Relaxed structures from a DFT study of randomly placed Si atoms on Hf sites in HfN (Fm-3m); 12.0 per 100 lattice sites, or 24% of the Hf sites

They can include metastable forms, forms that only their symmetry keeps from distorting, and reference structures, such as a clean host or a free molecule. Many lattices were held, and may come from another functional. Learned potentials proposed many of the starting structures, and made any amorphous part.

A periodic cell (79 Hf, 104 N and 25 Si atoms), relaxed in PBEsol with the lattice free:
208
Lattice="6.6746 -8.916 6.6341 -11.0456 -6.6026 0.0333 4.5074 -6.6954 -11.1262" pbc="T T T"
N -2.11 -13.325 -9.181
Hf -4.302 -13.375 -8.852
Hf 2.234 -11.087 -8.921
N 4.431 -11.101 -8.861
Hf 4.549 -8.933 -8.888
Hf 0.051 -8.818 -8.911
N 4.473 -6.718 -8.909
Hf 2.237 -6.636 -8.927
N -4.262 -15.843 -8.81
Hf 0.067 -13.332 -8.797
Hf -2.147 -11.086 -8.805
N -2.175 -8.844 -8.835
N 2.287 -8.873 -8.687
N -4.359 -11.078 -8.542
N 0.053 -11.083 -8.484
Si 2.29 -8.904 -6.771
Hf 6.795 -13.255 -6.724
Hf 4.533 -11.085 -6.683
Si 0.325 -10.88 -6.666
N 0.281 -9.024 -6.705
N 4.232 -8.925 -6.698
Hf -2.142 -8.751 -6.724
N -4.335 -8.334 -6.673
N 2.268 -7.009 -6.66
Hf 4.479 -6.695 -6.725
N 0.138 -17.813 -6.616
Hf 0.122 -15.569 -6.6
N 2.347 -15.574 -6.616
Hf -4.413 -15.425 -6.6
Hf -2.131 -13.37 -6.625
Hf 2.268 -13.36 -6.588
N 0.067 -13.222 -6.613
N -4.334 -13.107 -6.617
Si -4.317 -11.307 -6.59
N -6.167 -11.033 -6.59
N -2.432 -11.012 -6.555
N 2.161 -10.955 -6.641
Hf 2.005 -4.521 -6.642
Hf 0.025 -6.662 -6.52
Si -2.441 -17.423 -6.449
N 4.545 -13.315 -6.378
N -2.161 -15.565 -6.305
N 6.73 -11.035 -6.21
N -0.135 -11.047 -4.878
Si 6.412 -15.969 -4.777
N 2.303 -8.912 -4.767
Si 2.238 -7.053 -4.809
Si -2.372 -6.204 -4.763
Si 9.297 -13.795 -4.678
Si -2.142 -10.857 -4.692
N 4.626 -15.737 -4.568
N -4.181 -11.08 -4.649
N -0.001 -20.016 -4.46
N -2.237 -17.458 -4.522
N 9.166 -15.569 -4.525
Hf 0.029 -13.351 -4.472
Si 4.757 -12.999 -4.541
Hf -6.613 -11.154 -4.477
N 4.413 -11.215 -4.474
N -2.154 -9.062 -4.524
Hf 4.48 -8.904 -4.453
Hf -4.306 -8.787 -4.481
Hf 0.021 -8.773 -4.456
N 4.07 -6.72 -4.496
N -4.115 -6.604 -4.465
Hf 2.292 -20.042 -4.388
Hf 4.446 -17.962 -4.365
Hf 0.115 -17.776 -4.449
N 2.283 -17.834 -4.441
N -4.178 -15.662 -4.392
N -0.072 -15.569 -4.403
Hf 2.346 -15.568 -4.415
Si -2.203 -15.543 -4.374
N -2.178 -13.677 -4.406
Hf -4.36 -13.343 -4.415
N 6.56 -12.947 -4.394
Hf 2.164 -11.12 -4.38
Si 6.94 -11.094 -4.366
N -0.711 -6.644 -4.4
Hf 0.041 -4.484 -4.36
N 2.251 -4.435 -4.403
N -6.546 -8.903 -4.273
N 2.258 -13.341 -4.096
N 6.815 -15.463 -3.156
N 8.804 -13.334 -3.079
N -2.08 -11.17 -2.886
Si 6.96 -13.632 -2.702
N 6.711 -11.058 -2.521
Si -6.393 -9.22 -2.476
N -2.132 -15.594 -2.395
Hf 4.646 -15.557 -2.386
Hf -4.221 -11.133 -2.281
Hf 4.494 -11.084 -2.281
Hf -2.206 -8.892 -2.251
Hf 4.446 -6.736 -2.263
Hf 0.071 -20.024 -2.181
Hf -2.143 -17.86 -2.181
N 0.068 -17.814 -2.222
Hf 2.311 -17.774 -2.209
Hf 0.072 -15.607 -2.222
Hf -4.366 -15.464 -2.205
N 4.967 -13.356 -2.166
N -4.339 -13.287 -2.212
Hf -2.131 -13.294 -2.216
Si 2.136 -13.303 -2.226
N 2.269 -11.376 -2.181
Hf 0.014 -11.064 -2.218
N -4.65 -8.861 -2.205
N -0.005 -8.88 -2.19
Hf 2.241 -8.879 -2.201
N 4.467 -8.921 -2.225
Hf -0.016 -6.714 -2.249
Hf -4.394 -6.62 -2.19
Hf 2.189 -4.492 -2.25
N 2.363 -15.319 -2.092
N -8.083 -8.837 -2.111
N -2.226 -6.66 -2.102
N 2.245 -6.618 -2.061
Hf -2.16 -4.454 -2.137
N -0.006 -4.479 -2.148
N 0.291 -13.354 -1.967
N -6.524 -10.998 -1.979
N -6.596 -6.363 -2.033
Si -0.006 -2.086 -1.99
N 2.776 -13.387 -0.372
Si 4.651 -13.241 -0.4
Si 2.515 -15.385 -0.268
Si -8.194 -8.852 -0.322
Si 0.043 -13.575 -0.071
N 4.494 -11.329 -0.057
Hf 6.714 -11.203 -0.091
Si -6.318 -11.062 -0.065
N -0.015 -11.036 -0.055
N -6.669 -4.628 -0.122
N -0.02 -2.218 -0.109
N -2.139 -17.808 0.042
Hf 0.09 -17.759 0.006
N -4.351 -15.579 0.017
Hf -2.15 -15.585 0.029
N 0.154 -15.462 -0.024
N 4.343 -15.375 0.049
N -1.801 -13.367 0.023
Hf -4.335 -13.312 0.003
Hf 2.199 -11.167 -0.038
N -4.523 -11.07 -0.003
N -2.178 -8.852 0.049
N 2.238 -8.934 0.012
Hf 4.469 -8.924 -0.001
Hf -4.37 -8.841 0.037
N -8.476 -7.083 0.003
N -4.654 -6.631 0.042
N 0.022 -6.623 0.034
Si -6.57 -6.458 -0.005
N 4.489 -6.472 -0.016
N -2.202 -4.412 0.016
N 2.267 -3.994 -0.013
Hf -2.208 -2.205 0.031
Hf -2.169 -11.11 0.064
N -6.522 -9.067 0.087
Hf 0.027 -8.831 0.054
Hf -10.872 -6.662 0.077
Hf 2.266 -6.749 0.137
Hf -2.199 -6.623 0.107
Hf -4.415 -4.398 0.12
Hf -0.034 -4.412 0.065
N 6.367 -13.362 0.165
N -6.62 -11.037 1.718
Si 2.628 -4.196 1.735
Hf 2.104 -13.323 2.016
N 6.649 -11.179 2.101
Hf -2.165 -17.764 2.215
N -2.121 -15.57 2.213
Hf -4.365 -15.538 2.244
Hf 0.101 -15.545 2.234
N 4.363 -13.394 2.225
N -4.403 -13.302 2.23
Hf 0.02 -11.152 2.177
Hf 4.464 -11.172 2.194
N -2.191 -11.099 2.24
N 4.483 -8.96 2.201
N 0.01 -8.924 2.231
N 2.272 -5.825 2.238
Hf -2.151 -13.359 2.271
Hf -4.421 -11.095 2.314
Hf 2.246 -8.975 2.319
N -4.4 -8.876 2.26
Hf -2.193 -8.853 2.284
Hf 4.406 -6.674 2.288
N -2.159 -6.613 2.345
Hf 0.123 -6.6 2.284
Hf -6.578 -8.839 2.369
N 0.012 -13.358 2.671
N 2.245 -11.158 2.705
Hf -2.135 -15.606 4.418
Hf -4.327 -13.319 4.45
Si 1.87 -11.528 4.434
N 4.826 -11.173 4.428
N 6.651 -9.052 4.447
Hf 4.458 -8.986 4.387
Hf 0.024 -8.763 4.409
N -1.991 -13.355 4.511
Si -0.124 -13.445 4.482
N 2.19 -13.263 4.478
N 0.092 -11.419 4.492
Hf -2.157 -11.084 4.473
N 2.245 -8.792 4.705
N 4.505 -6.793 4.726
N 2.208 -11.051 6.213

A periodic cell (79 Hf, 104 N and 25 Si atoms), relaxed in PBEsol with the lattice free:
208
Lattice="-11.1265 -0.0343 -6.6623 -4.461 8.959 8.9458 4.4671 8.881 -8.8648" pbc="T T T"
N -6.785 8.8 -13.134
Si -4.358 10.266 -12.033
N -6.677 6.669 -11.29
Hf -4.453 6.669 -11.127
Hf -2.169 8.894 -11.087
N 0.041 8.88 -11.073
Hf -8.853 6.669 -11.048
Hf -6.698 8.951 -11.022
N -6.776 11.101 -10.98
N -4.439 8.913 -10.785
Si -2.575 11.022 -9.146
Hf -8.932 13.298 -9.062
Hf -8.921 4.485 -8.911
Si -2.692 6.407 -8.857
Hf -6.669 6.658 -8.852
Hf 0.076 8.889 -8.869
N 2.48 8.943 -8.866
Si -4.509 8.996 -8.874
N -2.247 9.262 -8.86
N -6.376 4.415 -8.788
N -8.9 6.693 -8.79
N -4.39 7.005 -8.785
Hf -8.966 8.891 -8.829
N -6.415 8.913 -8.798
N -4.326 10.953 -8.774
N -8.889 11.099 -8.805
Hf -6.69 11.146 -8.822
N -6.7 13.392 -8.559
N 0.087 11.132 -8.502
Si -9.311 15.448 -7.301
N -2.397 6.734 -7.127
N -4.423 8.842 -6.946
Si -4.383 7.019 -6.777
Hf -2.191 4.411 -6.687
N -8.808 4.481 -6.705
N -11.079 6.611 -6.69
N -6.219 6.661 -6.656
Hf -0.004 6.721 -6.665
Hf -2.225 8.932 -6.713
N -0.023 9.082 -6.653
Si -0.312 10.896 -6.668
N 2.296 11.285 -6.65
N -8.839 13.763 -6.734
Si -6.967 13.768 -6.716
N -11.08 2.058 -6.643
Hf -8.836 2.345 -6.556
Hf -10.934 4.398 -6.61
Hf -6.646 4.445 -6.553
N -4.382 4.353 -6.629
Hf -8.849 6.655 -6.557
N 2.368 6.712 -6.592
N -8.942 8.943 -6.6
Hf -6.689 8.865 -6.582
Hf 2.219 8.92 -6.596
Hf -8.889 11.122 -6.603
N -6.631 11.098 -6.608
Hf -4.429 11.141 -6.55
N -2.116 11.107 -6.613
N -4.428 13.306 -6.602
N -6.549 15.49 -6.642
N -6.622 2.203 -6.549
Hf -2.218 13.328 -6.513
Si -9.735 17.261 -5.21
N -6.737 13.397 -4.975
N -8.981 0.975 -4.9
Si -4.259 4.804 -4.906
N -4.126 6.597 -4.927
N -0.02 11.131 -4.858
N -0.795 6.768 -4.576
Hf -0.06 4.536 -4.461
Hf -0.02 13.34 -4.477
N -4.408 2.137 -4.388
Hf -6.623 2.205 -4.357
N -2.561 4.441 -4.422
Hf -6.646 6.698 -4.39
N -9.162 6.843 -4.352
N -2.708 8.813 -4.402
N -6.172 8.852 -4.433
Hf 0.002 8.908 -4.396
N 2.211 8.934 -4.384
Hf 2.171 11.147 -4.392
N -8.935 11.239 -4.421
Hf -6.707 11.21 -4.443
Hf -11.113 11.296 -4.41
Hf -4.564 13.34 -4.366
N -4.46 15.546 -4.365
Hf -6.705 15.587 -4.365
Hf -10.986 2.163 -4.347
N -10.636 4.546 -4.297
N -5.892 4.526 -4.334
Hf -8.899 9.01 -4.349
N -4.447 10.976 -4.349
Hf -2.225 11.137 -4.333
Hf -8.86 13.472 -4.341
N -11.142 13.609 -4.332
N -9.03 15.811 -4.279
Si -2.492 7.021 -4.209
N -11.087 9.142 -4.211
Si -11.297 15.487 -4.219
N -2.278 13.334 -4.124
Si -10.833 6.319 -4.008
Si -4.47 9.206 -4.031
Si -8.932 3.812 -3.849
N -2.384 6.709 -2.457
Si -11.196 9.229 -2.387
Hf -4.372 2.195 -2.261
Hf -6.702 4.458 -2.258
Hf -0.043 6.694 -2.294
N -0.251 13.405 -2.252
Si -0.422 15.188 -2.303
N -2.186 2.261 -2.224
Hf 0.025 2.348 -2.24
Hf -2.24 4.463 -2.227
N -0.005 4.528 -2.202
N -11.058 6.656 -2.244
Hf -8.792 6.773 -2.183
N -4.472 8.906 -2.242
N -13.086 8.988 -2.162
Hf -6.679 8.961 -2.174
Hf -8.851 11.195 -2.199
Si -2.351 13.254 -2.205
N -2.167 15.513 -2.161
Hf -11.108 4.341 -2.104
N -8.919 4.49 -2.112
N -6.587 6.687 -2.15
N 0.002 8.904 -2.117
N -9.325 8.994 -2.143
N -11.241 11.068 -2.129
Hf -0.024 11.15 -2.146
Hf -4.492 11.209 -2.111
N -2.25 11.418 -2.107
Hf -11.116 13.403 -2.117
Hf -6.717 13.407 -2.112
N -4.224 13.408 -2.119
Hf -4.485 15.611 -2.093
Hf -2.233 8.941 -2.036
N -6.5 2.269 -1.947
Hf -4.465 6.633 -1.848
N -8.924 13.413 -1.843
N -6.714 11.209 -1.657
N -6.711 15.688 -1.627
N -4.395 4.388 -1.517
N 0.065 15.498 -0.659
Si -0.145 0.213 -0.295
N -13.345 11.176 -0.215
N -2.217 13.447 -0.178
N -13.302 6.654 -0.109
Hf -11.079 6.719 -0.06
Hf -2.11 2.298 0.007
N -8.943 6.72 0.042
Hf -8.962 8.939 0.049
N -0.004 11.199 0.026
Si -8.92 13.071 -0.006
N -6.628 3.988 0.086
Hf -8.89 4.482 0.07
Hf -6.753 6.798 0.062
N -4.589 6.757 0.143
N -2.175 8.15 0.09
N -11.137 8.911 0.076
Hf -13.309 8.962 0.061
Hf -4.287 8.952 0.121
Hf -0.035 8.962 0.078
N -6.647 9.079 0.085
Si -6.469 10.901 0.119
N -4.666 11.218 0.094
N -8.931 11.276 0.099
Hf -2.224 11.258 0.101
Hf -0.049 13.379 0.064
Hf -4.383 13.475 0.104
N -7.052 13.579 0.098
Hf -2.104 15.648 0.136
N -4.337 15.668 0.085
Si -4.817 3.951 0.151
Hf -11.188 11.126 0.184
N -1.962 4.694 0.603
Si -1.624 6.516 0.584
N -4.387 4.401 1.884
N -6.682 11.189 1.969
N -13.225 8.071 2.138
Si -2.599 4.157 2.208
Hf -4.542 6.721 2.236
Hf -8.841 6.645 2.277
N -6.652 6.71 2.25
N -1.38 6.808 2.286
N -8.947 8.89 2.295
Hf -6.625 8.928 2.327
Hf -2.186 8.936 2.252
N -4.422 8.962 2.309
Hf -4.4 11.176 2.304
N -4.482 13.436 2.297
Hf -2.286 13.439 2.323
Hf -11.219 8.909 2.39
Hf -8.906 11.083 2.361
N -2.191 11.194 2.597
N -2.217 4.458 4.001
Hf -2.248 6.657 4.332
Hf -6.709 6.671 4.452
N -10.992 8.892 4.531
Hf -8.84 8.865 4.536
N -6.616 8.912 4.533
Hf -4.404 8.919 4.51
Hf -6.65 11.17 4.53
N -4.163 11.167 4.524
Si -2.259 11.3 4.506
N -2.234 13.187 4.494
N -4.473 6.724 4.881
Hf -6.659 9.033 6.707
N -4.422 9.079 6.843

A periodic cell (79 Hf, 104 N and 25 Si atoms), relaxed in PBEsol with the lattice free:
208
Lattice="0.005 -8.9399 8.8927 -4.5411 9.0461 8.9961 -13.3765 -2.1953 -2.1912" pbc="T T T"
N -8.925 -1.964 -0.076
Si -7.17 -1.906 -0.03
N -6.807 -0.07 0.023
N -13.451 -2.123 0.085
N -11.224 0.049 0.127
Hf -4.542 -0.005 0.134
Hf -0.085 0.029 0.065
N -2.315 0.068 0.106
Hf -11.108 -2.147 0.151
N -6.563 -2.347 1.505
Hf -6.721 -4.387 2.231
N -13.394 -4.386 2.282
Hf -11.044 -4.343 2.27
Hf -4.535 -2.268 2.27
N -2.288 -2.23 2.296
Hf -0.087 -2.161 2.279
Hf -13.493 -2.136 2.317
N -11.269 -2.097 2.3
Hf -6.823 -0.11 2.298
N -4.554 -0.083 2.312
N -13.492 0.032 2.305
Hf -2.362 0.04 2.324
N -9.027 0.464 2.295
N -7.088 2.24 2.285
N -11.019 2.307 2.324
Hf -11.195 0.116 2.382
Hf -13.417 2.178 2.408
Si -8.932 2.248 2.55
Si -8.542 -2.117 2.886
Hf -11.119 -6.629 4.398
N -8.88 -6.562 4.441
Hf -6.564 2.334 4.401
Hf -15.652 2.472 4.443
N -6.699 -4.461 4.45
Hf -4.522 -4.469 4.503
N -2.281 -4.507 4.471
Hf -13.324 -4.369 4.458
N -11.136 -4.363 4.483
Hf -8.884 -4.407 4.512
Hf -0.062 -4.436 4.532
Hf -2.315 -2.229 4.525
N -13.433 -2.137 4.524
Hf -11.155 -2.099 4.5
Hf -4.551 -0.002 4.53
Hf -13.48 0.095 4.514
N -8.895 2.057 4.493
Hf -11.284 2.451 4.489
N -2.349 4.312 4.492
N -6.753 4.526 4.515
Hf -6.656 -6.578 4.582
N -4.51 -2.238 4.569
N -2.351 0.003 4.555
N -15.66 0.138 4.592
Hf -2.392 2.217 4.584
Hf -8.98 4.512 4.569
Hf -6.688 -2.262 4.714
N -8.988 -1.536 4.653
N -6.791 0.106 4.67
N -15.723 4.676 4.726
N -13.361 -6.646 4.796
N -11.244 0.2 4.86
Si -8.585 0.219 4.881
N -13.463 2.415 4.893
N -4.514 2.235 5.158
Si -3.939 -7.28 6.321
Si -10.886 -8.968 6.43
N -9.11 -8.898 6.639
N -13.529 -8.841 6.64
Si -13.049 -7.133 6.575
Si -11.628 0.585 6.578
N -13.482 4.541 6.616
N -11.237 -7.081 6.671
Hf -8.944 -6.579 6.657
Hf -11.211 -4.394 6.69
N -8.995 -4.4 6.709
Hf -2.248 -4.448 6.662
N -13.452 -4.312 6.671
Hf -8.926 -2.213 6.722
Hf -13.432 -2.067 6.695
N -13.38 0.222 6.746
N -8.505 0.216 6.685
N -11.183 2.302 6.733
Si -13.744 2.775 6.708
Hf -6.808 4.69 6.744
N -6.829 -6.786 6.752
N -11.147 -2.235 6.76
Hf -4.545 -2.239 6.812
N -4.742 -0.005 6.81
Hf -2.298 0.055 6.802
Hf -15.661 0.22 6.763
N -6.632 2.432 6.801
N -15.562 2.487 6.764
Hf -8.892 2.464 6.79
N -4.533 4.434 6.754
Hf -11.234 4.598 6.807
N -9.024 4.657 6.806
Hf -13.477 6.749 6.782
N -15.649 -1.968 6.868
N -6.739 -1.88 6.861
Si -6.636 -0.071 6.927
Si -4.809 2.599 6.85
Hf -15.763 4.729 6.945
Hf -9.067 6.825 6.89
N -2.221 -2.201 7.064
N -3.829 -5.834 7.155
Si -5.247 -4.78 7.247
N -11.297 6.803 7.218
N -13.41 -6.63 8.237
N -11.127 0.075 8.217
Si -11.198 -1.701 8.444
N -13.448 2.472 8.506
Si -15.692 -2.528 8.588
N -4.505 2.382 8.607
Hf -2.49 -6.687 8.745
Si -1.787 -2.58 8.776
N -12.877 -2.015 8.843
N -6.717 0.109 8.793
N -9.015 -6.636 8.869
Hf -6.752 -6.586 8.94
N -11.218 -4.456 8.875
Hf -9.067 -4.501 8.893
Hf -13.338 -4.414 8.907
N -2.407 -4.271 8.934
Hf -8.945 0.238 8.883
Hf -13.43 -8.843 8.963
Hf -9.047 -8.771 9.019
Hf -11.279 -6.689 9.033
N -9.475 -2.059 8.981
Hf -4.491 0.104 9
Hf -13.475 0.27 9.007
N -15.849 0.368 9.012
Hf -11.182 2.232 9.007
N -8.979 2.387 8.997
N -11.555 4.42 8.983
Hf -8.968 4.58 9.014
N -6.757 4.618 9
Hf -4.529 4.696 9.017
N -8.895 6.835 9.025
N -4.574 6.881 8.984
N -6.895 -4.374 9.052
Si -4.199 -3.915 9.09
Hf -6.755 -2.213 9.097
N -4.58 -2.157 9.052
Hf -6.748 2.344 9.067
Hf -15.687 2.567 9.114
N -14.946 4.727 9.059
Hf -6.731 6.893 9.062
Si -13.306 4.123 9.3
N -4.622 -6.814 9.464
N -2.245 -2.118 10.394
Si -14.103 -2.104 10.462
Si -9.264 -1.818 10.752
N -4.384 -4.418 10.86
Si -15 -4.726 10.998
N -13.392 -3.589 11.012
N -2.382 -6.603 11.058
Si -4.268 -6.267 11.095
Hf -11.289 -4.438 11.117
N -7.647 -2.293 11.112
N -13.472 -0.604 11.086
N -9.099 -0.05 11.117
N -6.005 2.223 11.11
N -13.4 3.91 11.101
N -9.019 -4.855 11.246
Hf -6.837 -4.425 11.177
Hf -2.097 -4.32 11.213
Hf -6.785 0.028 11.158
N -4.063 -0.011 11.169
Hf -15.509 0.303 11.232
Hf -9.072 2.288 11.245
N -15.818 2.519 11.248
N -10.828 -2.219 11.334
Hf -4.328 -2.203 11.299
Hf -11.401 0.087 11.282
N -11.213 2.41 11.293
N -4.506 4.435 11.258
N -9.063 4.546 11.261
Hf -6.772 4.509 11.266
N -15.71 -1.929 11.366
Si -4.287 2.601 11.491
Si -13.136 2.166 11.552
Si -10.831 -2.283 13.084
Hf -13.52 -4.25 13.208
Hf -6.85 -2.227 13.171
Hf -6.71 2.245 13.247
Hf -13.422 0.01 13.327
Hf -9.067 0.006 13.337
Hf -4.372 -0.028 13.306
N -4.416 2.341 13.273
Hf -4.513 -4.377 13.38
N -11.235 -4.043 13.42
N -4.622 -2.185 13.426
N -6.734 -0.022 13.433
N -9.104 -2.205 13.549
Hf -15.74 -2.135 13.453
N -11.251 -0.592 13.488
N -13.641 -2.107 13.604
N -15.709 0.147 13.614
N -8.955 2.269 13.633
Si -6.401 -0.17 15.217
N -6.75 1.502 15.539
Hf -4.482 -2.183 15.609
N -6.791 -1.872 15.591
N -4.639 0.044 15.61
Hf -11.33 0.102 15.638
Hf -4.655 2.31 15.567
N -15.722 -1.761 15.726
N -9.136 0.184 15.661
